Relaxed structures from a DFT study of interstitial F in amorphous Ga2O3

They can include metastable forms and reference structures, such as a clean host or a free molecule. Learned potentials proposed many of the starting structures, and made any amorphous part.

A periodic cell (FGa72O108, charge -1), relaxed in r2SCAN:
181
Lattice="12.8193 0 0 0 12.8193 0 0 0 12.8193" pbc="T T T"
O 3.849 7.958 0.094
Ga 8.316 9.409 0.137
O 12.045 9.659 0.084
O 10.613 2.336 0.306
Ga 11.502 3.941 0.344
O 2.703 12.639 0.272
O 8.078 3.817 0.54
Ga 6.512 1.771 0.63
O 1.763 9.791 0.571
O 5.728 0.101 0.672
Ga 1.556 1.201 0.733
O 8.105 11.167 0.762
Ga 1.847 4.685 0.877
Ga 4.766 6.488 0.914
O 0.507 7.343 0.982
Ga 3.141 10.994 1.038
O 10.459 12.275 0.966
Ga 11.478 6.919 1.247
O 6.567 5.587 1.369
O 8.606 8.193 1.411
O 1.995 2.853 1.498
O 0.065 0.513 1.599
Ga 11.129 1.153 1.637
O 10.984 5.185 1.653
Ga 0.221 9.175 1.742
O 3.562 5.459 1.831
Ga 7.368 7.114 2.047
O 5.644 7.835 2.049
O 4.818 10.736 2.042
Ga 9.054 12.027 2.205
Ga 7.287 4.036 2.282
O 6.563 2.328 2.365
O 12.008 2.904 2.478
O 11.481 8.229 2.521
Ga 5.563 12.401 2.54
O 1.046 5.044 2.606
O 12.423 10.595 2.822
O 2.377 11.349 2.845
O 4.335 0.975 2.913
O 9.773 0.861 2.985
O 1.56 8.452 3.04
Ga 0.517 12.2 3.044
Ga 1.022 3.041 3.08
Ga 5.375 9.334 3.075
O 7.314 12.243 3.12
O 8.833 4.016 3.318
Ga 10.77 4.022 3.325
O 1.643 0.975 3.532
Ga 1.431 6.648 3.476
O 9.459 10.772 3.534
Ga 5.088 2.545 3.595
O 5.775 4.386 3.641
Ga 4.06 5.144 3.597
Ga 10.915 9.569 3.688
O 7.79 6.665 3.797
Ga 2.348 9.749 4.04
O 3.429 3.458 4.142
O 6.951 9.456 4.063
Ga 3.166 12.791 4.103
O 4.093 9.075 4.348
O 2.995 6.343 4.514
Ga 7.843 11.052 4.506
O 12.379 0.06 4.567
O 10.529 5.436 4.64
O 4.83 12.006 4.592
Ga 8.655 5.266 4.657
Ga 9.675 1.287 4.788
Ga 8.07 8.168 4.846
O 9.889 8.273 4.822
O 10.866 2.738 4.893
O 0.935 3.076 4.952
O 0.451 6.815 5.11
O 1.705 10.925 5.208
Ga 0.83 1.183 5.348
O 5.704 2.04 5.296
O 11.609 10.013 5.419
Ga 5.811 0.257 5.717
O 8.362 2.093 5.835
Ga 2.566 3.521 5.778
Ga 11.665 6.284 5.81
O 2.525 0.583 5.863
Ga 11.696 11.795 5.875
O 7.398 12.187 5.906
O 10.032 12.617 5.938
O 7.599 4.911 6.075
Ga 4.243 8.694 6.16
Ga 6.615 3.304 6.297
Ga 1.928 6.791 6.334
O 8.543 9.945 6.269
O 2.427 8.594 6.37
Ga 11.607 3.146 6.506
O 7.293 7.617 6.462
Ga 10.356 9.153 6.51
O 12.345 4.795 6.751
O 2.384 5.029 6.868
O 5.484 9.84 6.871
O 12.809 1.8 6.985
O 5.235 4.492 7.003
Ga 6.315 6.064 7.026
Ga 1.546 10.545 6.962
O 10.846 7.374 7.116
O 4.747 7.227 7.221
O 0.116 11.865 7.242
O 3.226 2.641 7.275
Ga 8.805 11.742 7.256
O 5.006 0.247 7.44
Ga 7.202 9.251 7.434
Ga 3.175 0.769 7.582
Ga 8.835 2.069 7.617
O 10.357 3.072 7.906
O 10.399 10.54 7.87
O 3.105 11.231 7.86
O 7.23 2.849 8.029
Ga 5.252 11.329 7.957
O 0.97 6.824 8.065
Ga 3.659 4.192 8.272
Ga 0.588 5.028 8.322
O 7.217 11.083 8.336
O 8.992 0.406 8.398
O 0.606 9.735 8.371
Ga 0.224 1.186 8.714
Ga 12.007 10.965 8.788
O 6.695 5.818 8.87
Ga 10.852 6.749 8.873
Ga 4.264 7.396 9.017
O 2.014 0.787 9.083
O 2.898 8.581 9.237
O 7.566 8.757 9.196
O 1.736 4.034 9.319
Ga 6.641 3.982 9.33
O 11.73 5.164 9.278
Ga 0.903 8.185 9.329
O 11.789 12.809 9.319
O 3.658 5.737 9.429
Ga 3.123 10.361 9.51
O 4.89 3.373 9.594
Ga 10.913 3.549 9.742
O 4.983 10.646 9.677
Ga 10.139 0.533 9.849
O 9.281 6.617 9.773
O 11.852 7.918 9.824
O 12.484 2.569 9.878
Ga 7.298 7.129 10.077
Ga 6.908 10.312 10.099
O 9.71 2.233 10.343
O 5.398 7.831 10.375
O 11.932 10.419 10.595
O 2.004 11.23 10.661
O 7.614 3.876 10.845
O 4.206 0.642 10.923
Ga 1.131 3.224 10.942
Ga 2.353 0.192 10.986
O 6.836 11.961 11.028
Ga 4.451 2.478 11.155
Ga 3.549 5.242 11.187
O 1.193 8.533 11.165
O 9.755 12.227 11.191
Ga 11.221 8.7 11.392
Ga 9.518 6.039 11.521
O 2.982 3.519 11.587
O 10.337 4.379 11.597
O 1.314 1.505 11.716
O 7.725 6.444 11.795
O 6.83 9.353 11.823
O 9.684 9.697 11.786
Ga 0.735 10.313 11.758
Ga 5.018 8.925 11.867
Ga 5.187 12.16 11.887
Ga 9.032 2.825 12.03
O 5.11 5.616 12.083
O 4.265 10.602 12.236
F 12.791 12.039 12.237
Ga 8.223 12.354 12.175
Ga 6.781 4.75 12.304
O 2.258 5.935 12.309
Ga 10.979 11.238 12.277
O 10.764 7.113 12.363
O 5.591 2.972 12.47
O 0.369 4.1 12.48
O 8.066 1.285 12.603
Ga 1.946 7.758 12.661

A periodic cell (FGa72O108, charge -1), relaxed in HSE06:
181
Lattice="12.8193 0 0 0 12.8193 0 0 0 12.8193" pbc="T T T"
O 3.852 7.95 0.081
Ga 8.309 9.426 0.13
O 12.053 9.666 0.08
O 10.605 2.354 0.318
Ga 11.495 3.953 0.335
O 2.698 12.639 0.282
O 8.066 3.818 0.533
Ga 6.515 1.778 0.626
O 1.767 9.791 0.576
O 5.729 0.11 0.672
Ga 1.55 1.2 0.733
O 8.11 11.182 0.75
Ga 1.845 4.685 0.882
Ga 4.764 6.486 0.912
O 0.503 7.355 0.975
Ga 3.139 10.996 1.042
O 10.456 12.283 0.959
Ga 11.481 6.927 1.241
O 6.572 5.601 1.365
O 8.571 8.208 1.399
O 1.977 2.854 1.501
O 0.061 0.524 1.609
Ga 11.124 1.155 1.632
O 11.001 5.193 1.65
Ga 0.222 9.176 1.743
O 3.567 5.452 1.826
Ga 7.351 7.127 2.055
O 5.626 7.834 2.063
O 4.812 10.741 2.054
Ga 9.057 12.029 2.199
Ga 7.283 4.046 2.273
O 6.565 2.338 2.356
O 11.998 2.914 2.491
O 11.471 8.241 2.508
Ga 5.566 12.404 2.534
O 1.056 5.05 2.608
O 12.427 10.595 2.821
O 4.351 0.982 2.919
O 2.377 11.346 2.857
O 9.783 0.854 2.988
Ga 0.517 12.201 3.047
Ga 1.001 3.053 3.074
O 1.549 8.444 3.051
Ga 5.362 9.336 3.084
O 7.315 12.241 3.109
O 8.832 4.042 3.306
Ga 10.762 4.03 3.326
O 1.648 0.962 3.531
Ga 1.443 6.644 3.495
O 9.451 10.77 3.523
Ga 5.106 2.549 3.603
O 5.778 4.39 3.624
Ga 4.062 5.138 3.586
Ga 10.909 9.573 3.683
O 7.795 6.681 3.796
Ga 2.342 9.748 4.036
O 6.943 9.462 4.065
Ga 3.176 12.8 4.094
O 3.455 3.46 4.157
O 4.083 9.078 4.357
O 3.007 6.334 4.508
Ga 7.839 11.056 4.493
O 12.392 0.056 4.576
O 4.834 12.02 4.588
Ga 8.653 5.28 4.65
O 10.527 5.434 4.65
Ga 9.688 1.284 4.789
O 9.877 8.284 4.822
O 10.867 2.741 4.898
O 0.954 3.068 4.943
Ga 8.062 8.179 4.85
O 0.456 6.793 5.122
O 1.684 10.89 5.219
Ga 0.844 1.18 5.342
O 5.726 2.041 5.3
O 11.592 10.017 5.41
Ga 5.815 0.257 5.718
O 8.376 2.089 5.834
Ga 2.571 3.536 5.774
Ga 11.67 6.266 5.822
O 2.529 0.571 5.861
Ga 11.7 11.791 5.874
O 7.401 12.184 5.896
O 10.037 12.613 5.935
O 7.595 4.916 6.062
Ga 4.24 8.681 6.165
Ga 6.625 3.309 6.303
O 8.539 9.944 6.276
Ga 1.918 6.784 6.354
O 2.435 8.567 6.393
Ga 11.614 3.131 6.51
O 7.289 7.622 6.46
Ga 10.352 9.152 6.502
O 12.352 4.779 6.76
O 2.401 5.034 6.868
O 5.476 9.834 6.87
O 0.001 1.792 6.979
O 5.25 4.492 7.016
Ga 6.324 6.065 7.034
Ga 1.542 10.539 6.971
O 10.852 7.373 7.113
O 4.763 7.23 7.236
Ga 8.803 11.737 7.248
O 0.107 11.848 7.247
O 3.222 2.651 7.271
O 4.992 0.233 7.431
Ga 7.194 9.255 7.432
Ga 3.176 0.788 7.573
Ga 8.84 2.059 7.611
O 10.367 3.048 7.908
O 10.4 10.533 7.864
O 3.104 11.201 7.864
O 7.247 2.856 8.025
Ga 5.229 11.317 7.953
O 0.963 6.815 8.081
Ga 3.67 4.197 8.268
Ga 0.573 5.027 8.343
O 7.202 11.083 8.329
O 8.997 0.4 8.392
O 0.609 9.732 8.382
Ga 0.226 1.179 8.709
Ga 12.002 10.959 8.787
O 6.712 5.814 8.87
Ga 10.851 6.76 8.874
Ga 4.263 7.389 9.025
O 2.017 0.775 9.072
O 7.55 8.763 9.192
O 1.73 4.048 9.331
Ga 6.644 3.979 9.326
O 11.707 5.161 9.27
Ga 0.9 8.184 9.337
O 2.896 8.567 9.258
O 11.786 12.809 9.308
O 3.673 5.727 9.438
Ga 3.113 10.348 9.514
O 4.898 3.362 9.585
Ga 10.918 3.537 9.738
O 4.973 10.639 9.675
Ga 10.139 0.529 9.844
O 9.285 6.639 9.774
O 11.855 7.912 9.837
O 12.495 2.569 9.866
Ga 7.297 7.134 10.071
Ga 6.89 10.316 10.089
O 9.726 2.228 10.352
O 5.399 7.83 10.376
O 11.934 10.419 10.594
O 2.013 11.228 10.672
O 7.612 3.87 10.841
O 4.202 0.642 10.934
Ga 1.135 3.222 10.945
Ga 2.356 0.189 10.985
O 6.828 11.958 11.029
Ga 4.456 2.477 11.148
Ga 3.547 5.237 11.194
O 1.192 8.536 11.171
O 9.753 12.229 11.187
Ga 11.225 8.704 11.398
Ga 9.518 6.045 11.513
O 2.987 3.514 11.577
O 10.332 4.386 11.595
O 1.324 1.503 11.715
O 7.726 6.435 11.778
O 6.828 9.359 11.813
O 9.695 9.705 11.802
Ga 0.734 10.312 11.761
Ga 5.019 8.927 11.863
Ga 5.187 12.162 11.894
Ga 9.028 2.83 12.027
O 5.107 5.607 12.089
O 4.276 10.604 12.247
F 12.784 12.039 12.234
Ga 8.221 12.363 12.161
Ga 6.781 4.751 12.295
O 2.259 5.931 12.317
Ga 10.975 11.238 12.275
O 10.755 7.12 12.366
O 5.594 2.966 12.458
O 0.367 4.095 12.48
O 8.062 1.29 12.593
Ga 1.946 7.758 12.66
